Relaxed surfaces of HfTiMnNiSi2 (P21/m)

Miller indices refer to the conventional cell with roughly a = 6.3 Å, b = 3.8 Å, c = 7.3 Å, beta = 90.3°. A slab's termination, or an adsorbate's site, needn't be the most stable one. Unless it was free, the lattice is the bulk crystal's, which may come from another functional.

A (10-1) slab (12 Hf, 12 Mn, 12 Ni, 24 Si and 12 Ti atoms), relaxed in r2SCAN+rVV10:
72
Lattice="3.7302 0 0 0 19.2481 0 0 0 27.9745" pbc="T T F"
Si 0.933 5.852 7.461
Si 0.933 15.476 7.461
Hf 2.798 3.912 7.643
Hf 2.798 13.536 7.643
Ti 0.933 8.58 8.032
Ti 0.933 18.204 8.032
Ni 2.798 1.015 8.51
Ni 2.798 10.639 8.51
Si 0.933 2.207 8.573
Si 0.933 11.831 8.573
Mn 2.798 6.581 8.788
Mn 2.798 16.205 8.788
Mn 0.933 4.538 9.654
Mn 0.933 14.162 9.654
Si 2.798 8.812 9.77
Si 2.798 18.436 9.77
Ni 0.933 0.5 10.24
Ni 0.933 10.124 10.24
Ti 2.798 2.588 10.584
Ti 2.798 12.212 10.584
Hf 0.933 7.241 10.902
Hf 0.933 16.865 10.902
Si 2.798 5.276 10.98
Si 2.798 14.9 10.98
Si 0.933 1.756 12.221
Si 0.933 11.38 12.221
Hf 2.798 9.407 12.382
Hf 2.798 19.031 12.382
Ti 0.933 4.414 12.591
Ti 0.933 14.039 12.591
Ni 2.798 6.541 13.029
Ni 2.798 16.165 13.029
Mn 2.798 2.466 13.544
Si 0.933 7.826 13.537
Mn 2.798 12.09 13.544
Si 0.933 17.45 13.537
Mn 0.933 0.494 14.431
Si 2.798 4.758 14.437
Mn 0.933 10.118 14.431
Si 2.798 14.382 14.437
Ni 0.933 6.044 14.946
Ni 0.933 15.668 14.946
Ti 2.798 8.17 15.383
Ti 2.798 17.794 15.383
Hf 0.933 3.178 15.592
Hf 0.933 12.802 15.592
Si 2.798 1.205 15.754
Si 2.798 10.829 15.754
Si 0.933 7.308 16.995
Si 0.933 16.932 16.995
Hf 2.798 5.344 17.072
Hf 2.798 14.968 17.072
Ti 0.933 0.373 17.39
Ti 0.933 9.997 17.39
Ni 2.798 2.461 17.735
Ni 2.798 12.085 17.735
Si 0.933 3.772 18.204
Si 0.933 13.396 18.204
Mn 2.798 8.047 18.32
Mn 2.798 17.671 18.32
Mn 0.933 6.003 19.187
Mn 0.933 15.627 19.187
Si 2.798 0.753 19.401
Si 2.798 10.377 19.401
Ni 0.933 1.946 19.465
Ni 0.933 11.57 19.465
Ti 2.798 4.004 19.943
Ti 2.798 13.628 19.943
Hf 0.933 8.672 20.331
Hf 0.933 18.297 20.331
Si 2.798 6.733 20.514
Si 2.798 16.357 20.514

A (101) slab (12 Hf, 12 Mn, 12 Ni, 24 Si and 12 Ti atoms), relaxed in r2SCAN+rVV10:
72
Lattice="3.7302 0 0 0 19.1456 0 0 0 27.7985" pbc="T T F"
Si 0.933 0.458 7.52
Si 0.933 10.031 7.52
Ti 2.798 2.245 7.776
Hf 0.933 7.42 7.778
Ti 2.798 11.818 7.776
Hf 0.933 16.993 7.778
Mn 2.798 5.303 8.129
Mn 2.798 14.876 8.129
Si 0.933 3.806 8.574
Si 0.933 13.379 8.574
Ni 2.798 9.395 8.761
Ni 2.798 18.968 8.761
Ni 0.933 1.592 9.582
Ni 0.933 11.165 9.582
Si 2.798 7.243 9.683
Si 2.798 16.816 9.683
Mn 0.933 5.811 10.151
Mn 0.933 15.384 10.151
Hf 2.798 3.643 10.57
Hf 2.798 13.216 10.57
Si 2.798 0.949 10.759
Ti 0.933 8.659 10.8
Si 2.798 10.522 10.759
Ti 0.933 18.232 10.8
Ti 2.798 6.444 12.245
Ti 2.798 16.017 12.245
Si 0.933 4.585 12.294
Si 0.933 14.158 12.294
Hf 0.933 1.89 12.464
Hf 0.933 11.463 12.464
Mn 2.798 9.29 12.874
Mn 2.798 18.863 12.874
Si 0.933 7.867 13.371
Si 0.933 17.44 13.371
Ni 2.798 3.897 13.496
Ni 2.798 13.47 13.496
Ni 0.933 5.676 14.303
Ni 0.933 15.248 14.303
Si 2.798 1.706 14.427
Si 2.798 11.279 14.427
Mn 0.933 0.283 14.925
Mn 0.933 9.856 14.925
Hf 2.798 7.682 15.334
Hf 2.798 17.255 15.334
Si 2.798 4.988 15.504
Si 2.798 14.561 15.504
Ti 0.933 3.128 15.553
Ti 0.933 12.701 15.553
Ti 2.798 0.914 16.998
Si 0.933 8.624 17.04
Ti 2.798 10.487 16.998
Si 0.933 18.196 17.04
Hf 0.933 5.93 17.229
Hf 0.933 15.503 17.229
Mn 2.798 3.761 17.647
Mn 2.798 13.334 17.647
Si 0.933 2.329 18.115
Si 0.933 11.902 18.115
Ni 2.798 7.981 18.216
Ni 2.798 17.554 18.216
Ni 0.933 0.178 19.037
Ni 0.933 9.75 19.037
Si 2.798 5.767 19.224
Si 2.798 15.34 19.224
Mn 0.933 4.27 19.669
Mn 0.933 13.843 19.669
Hf 2.798 2.153 20.021
Ti 0.933 7.328 20.022
Hf 2.798 11.726 20.021
Ti 0.933 16.9 20.022
Si 2.798 9.115 20.279
Si 2.798 18.687 20.279

A (100) slab (8 Hf, 8 Mn, 8 Ni, 16 Si and 8 Ti atoms), relaxed in r2SCAN+rVV10:
48
Lattice="3.7302 0 0 0 14.586 0 0 0 27.145" pbc="T T F"
Ti 0.933 1.267 7.734
Ti 0.933 8.56 7.734
Si 2.798 2.781 8.545
Ni 0.933 4.011 8.473
Si 2.798 10.074 8.545
Ni 0.933 11.304 8.473
Si 0.933 6.285 8.929
Si 0.933 13.578 8.929
Mn 2.798 0.453 9.445
Mn 2.798 7.746 9.445
Hf 2.798 4.925 10.283
Hf 2.798 12.218 10.283
Hf 0.933 2.354 10.591
Hf 0.933 9.647 10.591
Mn 0.933 6.831 11.427
Mn 0.933 14.124 11.427
Si 2.798 0.934 11.952
Si 2.798 8.227 11.952
Si 0.933 4.503 12.233
Si 0.933 11.796 12.233
Ni 2.798 3.203 12.672
Ni 2.798 10.496 12.672
Ti 2.798 5.962 13.411
Ti 2.798 13.255 13.411
Ti 0.933 1.298 13.734
Ti 0.933 8.591 13.734
Ni 0.933 4.056 14.473
Ni 0.933 11.349 14.473
Si 2.798 2.756 14.912
Si 2.798 10.049 14.912
Si 0.933 6.325 15.193
Si 0.933 13.618 15.193
Mn 2.798 0.428 15.718
Mn 2.798 7.721 15.718
Hf 2.798 4.905 16.555
Hf 2.798 12.198 16.555
Hf 0.933 2.334 16.862
Hf 0.933 9.627 16.862
Mn 0.933 6.806 17.7
Mn 0.933 14.099 17.7
Si 2.798 0.974 18.216
Si 2.798 8.267 18.216
Si 0.933 4.478 18.6
Si 0.933 11.771 18.6
Ni 2.798 3.249 18.672
Ni 2.798 10.542 18.672
Ti 2.798 5.992 19.411
Ti 2.798 13.285 19.411

A (001) slab (4 Hf, 4 Mn, 4 Ni, 8 Si and 4 Ti atoms, net moment 0.1 μB), relaxed in r2SCAN+rVV10:
24
Lattice="3.7302 0 0 0 6.2404 0 0 0 28.7333" pbc="T T F"
Ni 2.798 2.286 7.794
Si 2.798 4.56 7.894
Hf 0.933 0.223 8.297
Ti 0.933 3.351 9.345
Si 2.798 1.478 9.855
Mn 2.798 5.297 10.258
Mn 0.933 0.972 11.191
Si 0.933 4.736 11.665
Ti 2.798 2.963 12.049
Hf 2.798 6.111 13.072
Si 0.933 1.789 13.498
Ni 0.933 4.027 13.94
Ni 2.798 2.252 14.793
Si 2.798 4.491 15.235
Hf 0.933 0.169 15.662
Ti 0.933 3.317 16.684
Si 2.798 1.544 17.068
Mn 2.798 5.308 17.542
Mn 0.933 0.983 18.475
Si 0.933 4.802 18.878
Ti 2.798 2.929 19.388
Hf 2.798 6.057 20.437
Si 0.933 1.72 20.839
Ni 0.933 3.994 20.94

A (201) slab (8 Hf, 8 Mn, 8 Ni, 16 Si and 8 Ti atoms, net moment 4 μB), relaxed in r2SCAN+rVV10:
48
Lattice="3.7302 0 0 0 15.8338 0 0 0 25.781" pbc="T T F"
Mn 2.798 0.086 7.586
Si 0.933 14.373 7.569
Hf 0.933 2.263 7.847
Ni 0.933 12.038 8.008
Si 0.933 4.854 8.339
Ti 0.933 9.078 8.37
Si 2.798 10.89 8.543
Ti 2.798 6.519 9.146
Ni 2.798 3.865 9.343
Hf 2.798 13.572 9.335
Si 2.798 1.525 9.608
Mn 0.933 15.831 9.653
Mn 2.798 9.159 10.323
Si 0.933 7.628 10.49
Hf 0.933 11.349 10.613
Ni 0.933 5.262 10.663
Ti 0.933 2.491 11.116
Si 0.933 13.981 11.301
Si 2.798 4.295 11.59
Ti 2.798 15.787 11.822
Ni 2.798 12.958 12.22
Hf 2.798 6.907 12.287
Si 2.798 10.596 12.444
Mn 0.933 9.093 12.535
Mn 2.798 2.466 13.246
Si 0.933 0.964 13.337
Hf 0.933 4.652 13.494
Ni 0.933 14.436 13.561
Ti 0.933 11.606 13.959
Si 0.933 7.264 14.191
Si 2.798 13.413 14.48
Ti 2.798 9.068 14.665
Ni 2.798 6.297 15.118
Hf 2.798 0.21 15.168
Si 2.798 3.932 15.291
Mn 0.933 2.4 15.458
Mn 2.798 11.562 16.128
Si 0.933 10.034 16.173
Ni 0.933 7.694 16.438
Hf 0.933 13.821 16.446
Ti 0.933 5.041 16.635
Si 0.933 0.67 17.238
Ti 2.798 2.481 17.411
Si 2.798 6.706 17.442
Ni 2.798 15.355 17.773
Hf 2.798 9.297 17.934
Mn 0.933 11.473 18.195
Si 2.798 13.021 18.212
